Relaxed surfaces of Pt2NiGe (Fmmm)

Miller indices refer to the conventional cell with roughly a = 7.4 Å, b = 7.7 Å, c = 7.8 Å. A slab's termination, or an adsorbate's site, needn't be the most stable one. Unless it was free, the lattice is the bulk crystal's, which may come from another functional.

A (111) slab (6 Ge, 6 Ni and 12 Pt atoms), relaxed in r2SCAN:
24
Lattice="5.3205 0 0 -2.5496 4.7395 0 0 0 25.685" pbc="T T F"
Ge 0.05 4.69 7.173
Ni -1.141 2.655 7.265
Pt 5.126 0.055 7.376
Pt 1.493 2.201 7.528
Pt 3.488 1.16 9.326
Ge 2.503 3.45 9.497
Pt -0.136 3.354 9.567
Ni 0.84 0.826 9.801
Ni 1.482 4.374 11.447
Ge -0.234 1.775 11.678
Pt 2.46 1.879 11.779
Pt -1.222 4.096 12
Pt 0.78 2.937 13.685
Pt 4.967 0.415 13.906
Ge 2.341 0.518 14.007
Ni 3.395 2.659 14.238
Ni 1.267 1.468 15.884
Pt -0.307 3.679 16.118
Ge 2.375 3.583 16.188
Pt 3.939 1.134 16.359
Pt 0.614 0.093 18.157
Pt 2.301 2.238 18.309
Ni 0.698 4.378 18.42
Ge -0.493 2.343 18.512

A (111) slab (6 Ge, 6 Ni and 12 Pt atoms), relaxed in r2SCAN:
24
Lattice="5.3205 0 0 -2.5496 4.7395 0 0 0 25.6948" pbc="T T F"
Pt 1.301 2.425 7.246
Ge 0.234 4.664 7.263
Pt -2.251 4.584 7.394
Ni 3.937 1.991 7.545
Ni 1.695 0.904 9.351
Ge 2.801 3.009 9.388
Pt 0.078 3.102 9.594
Pt 4.3 0.555 9.785
Pt -1.581 4.14 11.506
Pt 2.648 1.619 11.752
Ge 0.007 1.706 11.804
Ni 1.069 3.835 12.004
Ni -1.069 2.663 13.691
Ge 2.543 0.052 13.891
Pt 5.222 0.139 13.943
Pt 1.581 2.358 14.188
Pt 3.57 1.203 15.91
Pt -0.078 3.396 16.101
Ni 0.854 0.854 16.344
Ge 2.52 3.489 16.307
Ni 1.383 4.507 18.15
Pt 2.251 1.914 18.301
Ge -0.234 1.833 18.432
Pt -1.301 4.072 18.449

A (311) slab (10 Ge, 10 Ni and 20 Pt atoms), relaxed in r2SCAN:
40
Lattice="5.49 0 0 -2.566 9.0194 0 0 0 24.306" pbc="T T F"
Ge -1.221 5.226 7.224
Pt 2.722 0.749 7.344
Pt 0.04 0.614 7.488
Ni 1.103 5.521 7.469
Pt 2.753 3.44 7.872
Ge 1.472 7.777 8.002
Ni -0.924 7.432 8.09
Pt 0.03 3.238 8.239
Pt 2.849 5.802 9.343
Ge 1.485 1.325 9.394
Ni 3.919 1.531 9.496
Pt 0.089 5.615 9.796
Pt 2.921 8.409 10.095
Ni 1.746 3.495 10.345
Ge 4.113 3.688 10.412
Pt 0.191 8.271 10.462
Pt 0.071 1.746 11.608
Ge 1.599 6.338 11.669
Ni -1.525 6.527 11.731
Pt 2.817 1.614 11.936
Pt 0.107 4.397 12.37
Ni 1.883 8.504 12.575
Ge -1.241 8.692 12.637
Pt 2.853 4.266 12.698
Pt 0.167 6.759 13.844
Ge 4.301 2.323 13.894
Ni 1.178 2.516 13.961
Pt 2.927 6.622 14.211
Pt 2.835 0.396 14.51
Ni -0.995 4.481 14.81
Ge 1.439 4.686 14.912
Pt 0.075 0.21 14.963
Pt 2.895 2.773 16.067
Ni 1.282 7.599 16.216
Ge -1.114 7.254 16.304
Pt 0.171 2.571 16.434
Ni 1.821 0.49 16.837
Pt 2.884 5.397 16.818
Pt 0.202 5.263 16.962
Ge 4.145 0.785 17.082

A (101) slab (8 Ge, 8 Ni and 16 Pt atoms), relaxed in r2SCAN:
32
Lattice="5.3817 0 0 0 7.6792 0 0 0 25.5374" pbc="T T F"
Pt 3.871 0 7.461
Ge 1.378 0 7.672
Pt 0.04 1.914 8.702
Pt 0.04 5.766 8.702
Ni 2.746 1.707 8.935
Ni 2.746 5.972 8.935
Ge 4.054 3.84 9.482
Pt 1.624 3.84 9.842
Ge 3.94 0 10.092
Pt 1.06 0 10.38
Ni 5.208 2.432 11.264
Ni 5.208 5.247 11.264
Pt 2.613 1.872 11.589
Pt 2.613 5.807 11.589
Pt 4.437 0 12.504
Ge 1.297 3.84 12.557
Ge 1.564 0 12.98
Pt 3.806 3.84 13.033
Pt 0.248 1.967 13.949
Pt 0.248 5.712 13.949
Ni 3.035 1.407 14.273
Ni 3.035 6.272 14.273
Pt 1.801 3.84 15.158
Ge 4.303 3.84 15.445
Pt 1.237 0 15.696
Ge 4.189 0 16.055
Ni 0.115 2.133 16.602
Ni 0.115 5.547 16.602
Pt 2.821 1.926 16.836
Pt 2.821 5.753 16.836
Ge 1.483 3.84 17.866
Pt 4.372 3.84 18.077

A (110) slab (8 Ge, 8 Ni and 16 Pt atoms), relaxed in r2SCAN with the first 16 atoms held:
32
Lattice="5.3205 0 0 0 7.848 0 0 0 23.8076" pbc="T T F"
Ni 1.676 0 9.774
Pt 3.772 3.924 9.768
Pt 4.319 0 10.338
Ni 1.095 3.924 10.332
Pt 2.66 1.962 11.382
Ge 0 2.088 11.382
Ge 0 5.76 11.382
Pt 2.66 5.886 11.382
Pt 1.002 0 12.426
Ni 4.226 3.924 12.432
Ni 3.644 0 12.99
Pt 1.548 3.924 12.996
Ge 2.55 1.836 14.04
Pt 5.21 1.962 14.04
Pt 5.21 5.886 14.04
Ge 2.55 6.012 14.04
Pt 1.799 0 7.42
Ni 4.628 3.924 7.367
Ge 3.293 1.971 7.453
Ge 3.293 5.877 7.453
Ni 4.498 0 7.602
Pt 1.866 3.924 7.797
Pt 0.22 1.962 8.782
Pt 0.22 5.886 8.782
Ni 1.376 0 15.133
Pt 3.653 3.924 15.244
Ni 0.947 3.924 15.626
Pt 4.105 0 15.7
Pt 2.334 1.917 16.546
Pt 2.334 5.931 16.546
Ge 5.121 2.054 16.624
Ge 5.121 5.794 16.624
